Relaxed structures from a DFT study of an adlayer of atomic Br on Si-terminated HfSi(210) (axes b < c < a)

They can include metastable forms and reference structures, such as a clean host or a free molecule. Learned potentials proposed many of the starting structures, and made any amorphous part.

A slab (10 Br, 24 Hf and 24 Si atoms), relaxed in rev-vdW-DF2 with the first 20 atoms held:
58
Lattice="11.48 0 0 -4.7718 9.3161 0 0 0 22.5" pbc="T T F"
Si 0.788 1.233 6
Si 4.815 4.577 6
Si -1.598 5.891 6
Si 2.429 9.235 6
Hf 9.566 1.217 6.156
Hf 3.223 2.393 6.156
Hf 7.18 5.875 6.156
Hf 0.837 7.051 6.156
Hf 6.514 2.595 6.669
Hf 0.172 3.771 6.669
Hf 4.129 7.253 6.669
Hf -2.214 8.428 6.669
Si 4.923 0.411 6.825
Si 8.95 3.754 6.825
Si 2.537 5.069 6.825
Si 6.564 8.412 6.825
Si 2.329 3.303 8.543
Si 7.395 4.618 8.543
Si -0.057 7.961 8.543
Si 5.009 9.276 8.543
Hf 0.743 1.123 8.74
Hf 4.701 4.624 8.707
Hf -1.643 5.79 8.743
Hf 2.319 9.247 8.743
Hf 4.011 1.359 9.194
Hf 9.205 2.466 9.171
Hf 1.638 6.032 9.231
Hf 6.806 7.14 9.216
Si 6.498 2.474 9.405
Si 0.079 3.828 9.395
Si -2.316 8.473 9.417
Si 4.117 7.137 9.463
Si -0.062 2.165 11.133
Si 4.951 3.331 11.055
Hf 2.296 3.357 11.16
Si -2.467 6.817 11.162
Hf -0.057 8.017 11.156
Hf 5.086 9.205 11.192
Si 2.697 8.014 11.295
Hf 7.464 4.488 11.356
Si 4.164 1.138 11.909
Hf 6.823 1.278 11.938
Si 9.191 2.487 11.87
Si 1.777 5.843 11.956
Si 6.774 7.195 12.006
Hf 1.636 0.097 12.051
Hf -0.71 4.725 12.054
Hf 4.469 5.814 12.127
Br 10.853 0.643 13.623
Br 2.718 2.259 13.569
Br 6.046 3.551 13.611
Br 0.23 7.028 13.589
Br 8.731 5.245 13.684
Br 5.908 6.848 14.228
Br 7.266 0.428 14.32
Br 0.008 3.786 14.43
Br 3.12 5.505 14.43
Br -2.471 8.505 14.473

A slab (10 Br, 24 Hf and 24 Si atoms), relaxed in rev-vdW-DF2 with the first 20 atoms held:
58
Lattice="11.48 0 0 -4.7718 9.3161 0 0 0 22.5" pbc="T T F"
Si 0.788 1.233 6
Si 4.815 4.577 6
Si -1.598 5.891 6
Si 2.429 9.235 6
Hf 9.566 1.217 6.156
Hf 3.223 2.393 6.156
Hf 7.18 5.875 6.156
Hf 0.837 7.051 6.156
Hf 6.514 2.595 6.669
Hf 0.172 3.771 6.669
Hf 4.129 7.253 6.669
Hf -2.214 8.428 6.669
Si 4.923 0.411 6.825
Si 8.95 3.754 6.825
Si 2.537 5.069 6.825
Si 6.564 8.412 6.825
Si 2.329 3.303 8.543
Si 7.395 4.618 8.543
Si -0.057 7.961 8.543
Si 5.009 9.276 8.543
Hf 0.759 1.101 8.713
Hf 4.699 4.624 8.738
Hf -1.611 5.748 8.746
Hf 2.318 9.283 8.683
Hf 4.037 1.37 9.175
Hf 9.222 2.479 9.238
Hf 1.613 6.023 9.176
Hf 6.813 7.143 9.165
Si 6.521 2.505 9.413
Si 0.105 3.767 9.426
Si 4.107 7.157 9.437
Si -2.297 8.455 9.377
Si 4.994 3.372 11.142
Si -2.478 6.792 11.11
Hf -0.066 7.971 11.113
Si 2.635 8.11 11.093
Si -0.064 1.953 11.186
Hf 5.112 9.108 11.212
Hf 2.302 3.3 11.365
Hf 7.521 4.467 11.492
Si 4.238 1.088 11.828
Hf -0.673 4.827 11.798
Si 2.172 5.943 11.81
Hf 6.851 1.253 11.867
Si 6.787 7.06 11.861
Hf 1.69 0.02 11.961
Si 9.329 2.351 12.259
Hf 4.648 5.568 12.963
Br 0.415 6.924 13.486
Br 0.829 3.773 13.688
Br -2.423 5.247 13.749
Br 3.193 1.83 13.76
Br 4.687 8.077 13.763
Br 6.275 3.744 13.925
Br 6.627 0.448 14.292
Br -3.438 8.512 14.373
Br 9.707 2.042 14.558
Br 3.589 5.266 15.246

A slab (12 Br, 24 Hf and 24 Si atoms), relaxed in rev-vdW-DF2 with the first 20 atoms held:
60
Lattice="11.48 0 0 -4.7718 9.3161 0 0 0 22.5" pbc="T T F"
Si 0.788 1.233 6
Si 4.815 4.577 6
Si -1.598 5.891 6
Si 2.429 9.235 6
Hf 9.566 1.217 6.156
Hf 3.223 2.393 6.156
Hf 7.18 5.875 6.156
Hf 0.837 7.051 6.156
Hf 6.514 2.595 6.669
Hf 0.172 3.771 6.669
Hf 4.129 7.253 6.669
Hf -2.214 8.428 6.669
Si 4.923 0.411 6.825
Si 8.95 3.754 6.825
Si 2.537 5.069 6.825
Si 6.564 8.412 6.825
Si 2.329 3.303 8.543
Si 7.395 4.618 8.543
Si -0.057 7.961 8.543
Si 5.009 9.276 8.543
Hf 0.779 1.093 8.716
Hf 4.695 4.654 8.712
Hf -1.607 5.751 8.716
Hf 2.309 9.313 8.711
Hf 4.038 1.327 9.226
Hf 9.177 2.501 9.232
Hf 1.652 5.985 9.226
Hf 6.792 7.159 9.232
Si 6.469 2.521 9.381
Si 0.084 3.778 9.381
Si 4.083 7.179 9.381
Si -2.302 8.436 9.38
Si -0.147 2.033 11.096
Si 4.914 3.349 11.09
Si -2.532 6.69 11.095
Si 2.528 8.007 11.088
Hf 2.275 3.424 11.243
Hf 7.459 4.506 11.241
Hf -0.111 8.084 11.245
Hf 5.074 9.163 11.242
Hf 1.644 0.05 11.785
Hf 6.74 1.306 11.782
Hf -0.743 4.707 11.787
Hf 4.354 5.965 11.784
Si 4.003 1.511 12.337
Si 9.304 2.366 12.338
Si 1.617 6.169 12.336
Si 6.919 7.025 12.336
Br 6.918 3.489 13.544
Br 1.137 3.576 13.549
Br 4.532 8.149 13.545
Br -1.252 8.233 13.55
Br 6.674 0.318 14.105
Br 0.804 0.571 14.109
Br 4.289 4.977 14.108
Br -1.58 5.228 14.113
Br 3.903 1.914 14.709
Br 9.572 2.049 14.708
Br 1.518 6.569 14.707
Br 7.187 6.708 14.706

A slab (12 Br, 24 Hf and 24 Si atoms), relaxed in rev-vdW-DF2 with the first 20 atoms held:
60
Lattice="11.48 0 0 -4.7718 9.3161 0 0 0 22.5" pbc="T T F"
Si 0.788 1.233 6
Si 4.815 4.577 6
Si -1.598 5.891 6
Si 2.429 9.235 6
Hf 9.566 1.217 6.156
Hf 3.223 2.393 6.156
Hf 7.18 5.875 6.156
Hf 0.837 7.051 6.156
Hf 6.514 2.595 6.669
Hf 0.172 3.771 6.669
Hf 4.129 7.253 6.669
Hf -2.214 8.428 6.669
Si 4.923 0.411 6.825
Si 8.95 3.754 6.825
Si 2.537 5.069 6.825
Si 6.564 8.412 6.825
Si 2.329 3.303 8.543
Si 7.395 4.618 8.543
Si -0.057 7.961 8.543
Si 5.009 9.276 8.543
Hf 0.758 1.097 8.701
Hf 4.695 4.651 8.706
Hf -1.612 5.758 8.709
Hf 2.315 9.3 8.724
Hf 4.013 1.364 9.136
Hf 9.21 2.51 9.248
Hf 1.655 5.997 9.217
Hf 6.782 7.148 9.188
Si 0.116 3.766 9.345
Si 6.5 2.516 9.389
Si 4.089 7.164 9.407
Si -2.332 8.462 9.389
Si 4.979 3.41 11.041
Si -2.576 6.776 11.045
Si -0.08 1.999 11.111
Si 2.522 7.97 11.098
Hf -0.124 7.953 11.234
Hf 5.085 9.13 11.244
Hf 2.288 3.434 11.361
Hf 7.506 4.53 11.355
Hf -0.716 4.758 11.614
Si 4.251 1.237 11.727
Hf 6.852 1.295 11.836
Hf 4.329 5.943 11.862
Hf 1.692 0.083 11.983
Si 9.361 2.323 12.241
Si 1.608 6.175 12.436
Si 6.872 7.077 12.364
Br 3.28 2.073 13.611
Br 6.608 3.422 13.555
Br 0.729 3.789 13.584
Br -2.248 5.179 13.611
Br -1.276 8.161 13.625
Br 4.371 8.176 13.561
Br 6.401 0.363 14.179
Br 0.581 0.534 14.234
Br 4.134 5.028 14.291
Br 9.409 2.152 14.617
Br 1.358 6.589 14.865
Br 6.966 6.781 14.855

A slab (12 Br, 24 Hf and 24 Si atoms), relaxed in rev-vdW-DF2 with the first 20 atoms held:
60
Lattice="11.48 0 0 -4.7718 9.3161 0 0 0 22.5" pbc="T T F"
Si 0.788 1.233 6
Si 4.815 4.577 6
Si -1.598 5.891 6
Si 2.429 9.235 6
Hf 9.566 1.217 6.156
Hf 3.223 2.393 6.156
Hf 7.18 5.875 6.156
Hf 0.837 7.051 6.156
Hf 6.514 2.595 6.669
Hf 0.172 3.771 6.669
Hf 4.129 7.253 6.669
Hf -2.214 8.428 6.669
Si 4.923 0.411 6.825
Si 8.95 3.754 6.825
Si 2.537 5.069 6.825
Si 6.564 8.412 6.825
Si 2.329 3.303 8.543
Si 7.395 4.618 8.543
Si -0.057 7.961 8.543
Si 5.009 9.276 8.543
Hf 4.699 4.628 8.71
Hf -1.66 5.797 8.713
Hf 2.303 9.296 8.717
Hf 0.737 1.145 8.761
Hf 6.822 7.105 9.137
Hf 4.076 1.375 9.234
Hf 9.175 2.478 9.209
Hf 1.661 6.008 9.183
Si 6.498 2.511 9.41
Si 0.043 3.816 9.364
Si 4.122 7.168 9.39
Si -2.297 8.505 9.492
Si 4.966 3.329 11.099
Si 2.644 8.055 11.105
Si -0.131 2.194 11.167
Hf 2.236 3.482 11.175
Hf 7.397 4.584 11.152
Si -2.42 6.782 11.247
Hf -0.085 8.107 11.281
Hf 5.094 9.208 11.411
Si 6.884 7.368 11.732
Hf -0.811 4.779 11.827
Hf 4.458 5.944 11.842
Si 1.609 6.024 11.866
Si 3.626 1.271 12.005
Hf 6.66 1.274 11.956
Si 9.029 2.637 12.034
Br 6.52 5.273 13.646
Br 0.217 0.596 13.689
Br 2.622 4.695 13.747
Br 0.809 8.392 13.786
Br 4.881 2.147 13.905
Br 4.253 7.899 13.909
Br 8.211 1.92 14.229
Br -0.919 4.913 14.327
Hf 6.29 8.309 15.793
Br 2.509 3.179 16.105
Br -2.805 7.784 16.07
Br 5.212 6.374 16.911
Br 10.517 0.845 17.283

A slab (24 Hf and 24 Si atoms), relaxed in rev-vdW-DF2 with the first 20 atoms held:
48
Lattice="11.48 0 0 -4.7718 9.3161 0 0 0 22.5" pbc="T T F"
Si 0.788 1.233 6
Si 4.815 4.577 6
Si -1.598 5.891 6
Si 2.429 9.235 6
Hf 9.566 1.217 6.156
Hf 3.223 2.393 6.156
Hf 7.18 5.875 6.156
Hf 0.837 7.051 6.156
Hf 6.514 2.595 6.669
Hf 0.172 3.771 6.669
Hf 4.129 7.253 6.669
Hf -2.214 8.428 6.669
Si 4.923 0.411 6.825
Si 8.95 3.754 6.825
Si 2.537 5.069 6.825
Si 6.564 8.412 6.825
Si 2.329 3.303 8.543
Si 7.395 4.618 8.543
Si -0.057 7.961 8.543
Si 5.009 9.276 8.543
Hf 0.738 1.108 8.763
Hf 4.685 4.615 8.755
Hf -1.648 5.766 8.764
Hf 2.298 9.272 8.755
Hf 4.029 1.338 9.242
Hf 1.642 5.996 9.242
Hf 9.177 2.486 9.251
Hf 6.791 7.144 9.251
Si 6.45 2.529 9.357
Si 0.079 3.757 9.353
Si 4.064 7.187 9.356
Si -2.307 8.415 9.353
Hf 2.236 3.333 11.183
Hf 7.365 4.529 11.189
Hf -0.15 7.991 11.183
Hf 4.979 9.187 11.188
Si -0.152 2.074 11.358
Si 4.945 3.321 11.358
Si -2.538 6.732 11.36
Si 2.559 7.979 11.357
Hf 1.589 0.085 11.631
Hf 6.739 1.243 11.625
Hf -0.797 4.743 11.631
Hf 4.353 5.901 11.625
Si 3.99 1.188 12.059
Si 9.034 2.545 12.062
Si 1.604 5.846 12.059
Si 6.648 7.203 12.063
